Relaxed structures: YInSe2

In YInSe2, a fraction x of the Y atoms was replaced by La. Every composition used one cell of 12 atoms with 3 of these sites, and the atoms and the lattice relaxed.

YInSe2 (R-3m), relaxed in r2SCAN (VASP):
{"group": "R-3m", "cell": {"a": 4.138, "c": 23.157}, "sites": [["In", "3b", 0, 0, 0.5], ["Se", "6c", 0, 0, 0.2641], ["Y", "3a", 0, 0, 0]]}

YInSe2 (R-3m), relaxed in optPBE-vdW (VASP):
{"group": "R-3m", "cell": {"a": 4.171, "c": 23.353}, "sites": [["In", "3b", 0, 0, 0.5], ["Se", "6c", 0, 0, 0.2644], ["Y", "3a", 0, 0, 0]]}

YInSe2 (started in R-3m), relaxed in HSE06 (VASP):
{"group": "C2/m", "cell": {"a": 7.158, "b": 4.133, "c": 8.096, "beta": 107.15}, "sites": [["In", "2d", 0, 0.5, 0.5], ["Se", "4i", 0.2355, 0.5, 0.2064], ["Y", "2a", 0, 0, 0]]}

LaY2In3Se6 (C2/m), relaxed in PBEsol (VASP):
{"group": "C2/m", "cell": {"a": 7.185, "b": 12.427, "c": 7.943, "beta": 107.5}, "sites": [["In", "2d", 0, 0.5, 0.5], ["In", "4h", 0, 0.1641, 0.5], ["La", "2a", 0, 0, 0], ["Se", "4i", 0.225, 0.5, 0.2124], ["Se", "8j", 0.2451, 0.1729, 0.2166], ["Y", "4g", 0, 0.3332, 0]]}

LaY2In3Se6 (C2/m), relaxed in optPBE-vdW (VASP):
{"group": "C2/m", "cell": {"a": 7.373, "b": 12.758, "c": 8.139, "beta": 107.54}, "sites": [["In", "2d", 0, 0.5, 0.5], ["In", "4h", 0, 0.1649, 0.5], ["La", "2a", 0, 0, 0], ["Se", "4i", 0.2233, 0.5, 0.2072], ["Se", "8j", 0.2431, 0.173, 0.2105], ["Y", "4g", 0, 0.3333, 0]]}

LaY2In3Se6 (C2/m), relaxed in HSE06 (VASP):
{"group": "C2/m", "cell": {"a": 7.308, "b": 12.643, "c": 8.089, "beta": 107.49}, "sites": [["In", "2d", 0, 0.5, 0.5], ["In", "4h", 0, 0.1652, 0.5], ["La", "2a", 0, 0, 0], ["Se", "4i", 0.2229, 0.5, 0.2066], ["Se", "8j", 0.2431, 0.1731, 0.2102], ["Y", "4g", 0, 0.3334, 0]]}

LaInSe2 (R-3m), relaxed in r2SCAN (VASP):
{"group": "R-3m", "cell": {"a": 4.387, "c": 22.978}, "sites": [["In", "3b", 0, 0, 0.5], ["La", "3a", 0, 0, 0], ["Se", "6c", 0, 0, 0.2614]]}

LaInSe2 (R-3m), relaxed in optPBE-vdW (VASP):
{"group": "R-3m", "cell": {"a": 4.419, "c": 23.158}, "sites": [["In", "3b", 0, 0, 0.5], ["La", "3a", 0, 0, 0], ["Se", "6c", 0, 0, 0.2618]]}

LaInSe2 (started in R-3m), relaxed in HSE06 (VASP):
{"group": "C2/m", "cell": {"a": 7.589, "b": 4.381, "c": 8.09, "beta": 108.23}, "sites": [["In", "2d", 0, 0.5, 0.5], ["La", "2a", 0, 0, 0], ["Se", "4i", 0.2381, 0.5, 0.2143]]}
